Relaxed crystal structures

Ba3Cu2O5 (Immm), relaxed in r2SCAN+U:
{"group": "Immm", "cell": {"a": 3.795, "b": 4.066, "c": 21.101}, "sites": [["Ba", "2a", 0, 0, 0], ["Ba", "4i", 0, 0, 0.1846], ["Cu", "4i", 0, 0, 0.4063], ["O", "2c", 0.5, 0.5, 0], ["O", "4i", 0, 0, 0.3142], ["O", "4j", 0.5, 0, 0.0951]]}

Na2CuGaO4 (P2/m), relaxed in r2SCAN+U:
{"group": "P2/m", "cell": {"a": 5.708, "b": 2.835, "c": 5.803, "beta": 114.71}, "sites": [["Na", "1a", 0, 0, 0], ["Na", "1e", 0.5, 0.5, 0], ["Cu", "1f", 0, 0.5, 0.5], ["Ga", "1g", 0.5, 0, 0.5], ["O", "2m", 0.2141, 0, 0.6757], ["O", "2n", 0.3083, 0.5, 0.2734]]}

KGdCuO3 (C2/m), relaxed in r2SCAN+U:
{"group": "C2/m", "cell": {"a": 12.881, "b": 3.83, "c": 7.236, "beta": 104.5}, "sites": [["K", "4i", 0.1441, 0, 0.0633], ["Gd", "4i", 0.1504, 0, 0.5769], ["Cu", "4i", 0.4924, 0, 0.7148], ["O", "4i", 0.0074, 0, 0.3012], ["O", "4i", 0.3338, 0, 0.6323], ["O", "4i", 0.3524, 0, 0.231]]}
